Relaxed crystal structures

Gd10S19 (P42/n), relaxed in r2SCAN:
{"group": "P4_2/n", "origin": 2, "cell": {"a": 8.756, "c": 15.886}, "sites": [["Gd", "4e", 0.75, 0.25, 0.1148], ["Gd", "8g", 0.0411, 0.1517, 0.3781], ["Gd", "8g", 0.0548, 0.1456, 0.8969], ["S", "2a", 0.25, 0.25, 0.25], ["S", "4e", 0.75, 0.25, 0.4349], ["S", "8g", 0.0293, 0.6953, 0.2505], ["S", "8g", 0.0484, 0.1516, 0.0729], ["S", "8g", 0.0538, 0.1487, 0.5619], ["S", "8g", 0.0744, 0.6138, 0.7499]]}

CsGdCdS3 (Cmcm), relaxed in r2SCAN:
{"group": "Cmcm", "cell": {"a": 4.18, "b": 15.572, "c": 10.869}, "sites": [["Cs", "4c", 0, 0.2616, 0.25], ["Gd", "4a", 0, 0, 0], ["Cd", "4c", 0, 0.5428, 0.25], ["S", "4c", 0, 0.9459, 0.25], ["S", "8f", 0, 0.384, 0.5472]]}

RbGd2CuS4 (Cmcm), relaxed in r2SCAN:
{"group": "Cmcm", "cell": {"a": 4.009, "b": 13.836, "c": 13.821}, "sites": [["Rb", "4c", 0, 0.1062, 0.25], ["Gd", "8f", 0, 0.3656, 0.0613], ["Cu", "4c", 0, 0.8339, 0.25], ["S", "4a", 0, 0, 0], ["S", "4c", 0, 0.423, 0.25], ["S", "8f", 0, 0.2601, 0.6103]]}

Gd2HfS5 (Pnma), relaxed in r2SCAN:
{"group": "Pnma", "cell": {"a": 11.547, "b": 7.815, "c": 7.293}, "sites": [["Gd", "8d", 0.1778, 0.002, 0.0261], ["Hf", "4c", 0.4939, 0.25, 0.0744], ["S", "4c", 0.2067, 0.25, 0.3147], ["S", "4c", 0.318, 0.25, 0.837], ["S", "4c", 0.4959, 0.25, 0.4457], ["S", "8d", 0.0904, 0.0356, 0.662]]}

GdBiS3 (R3c), relaxed in r2SCAN:
{"group": "R3c", "cell": {"a": 7.067, "c": 18.692}, "sites": [["Gd", "6a", 0, 0, 0], ["Bi", "6a", 0, 0, 0.2011], ["S", "18b", 0.0102, 0.3025, 0.1]]}

GdBiS3 (Pnma), relaxed in r2SCAN:
{"group": "Pnma", "cell": {"a": 11.184, "b": 3.874, "c": 11.056}, "sites": [["Gd", "4c", 0.6848, 0.75, 0.4977], ["Bi", "4c", 0.5207, 0.25, 0.1973], ["S", "4c", 0.6286, 0.75, 0.0539], ["S", "4c", 0.7197, 0.25, 0.3177], ["S", "4c", 0.4564, 0.75, 0.3781]]}

CsGd2CuS4 (Cmcm), relaxed in r2SCAN:
{"group": "Cmcm", "cell": {"a": 4.036, "b": 14.162, "c": 13.912}, "sites": [["Cs", "4c", 0, 0.1043, 0.25], ["Gd", "8f", 0, 0.3657, 0.0604], ["Cu", "4c", 0, 0.8305, 0.25], ["S", "4a", 0, 0, 0], ["S", "4c", 0, 0.4151, 0.25], ["S", "8f", 0, 0.2562, 0.6071]]}
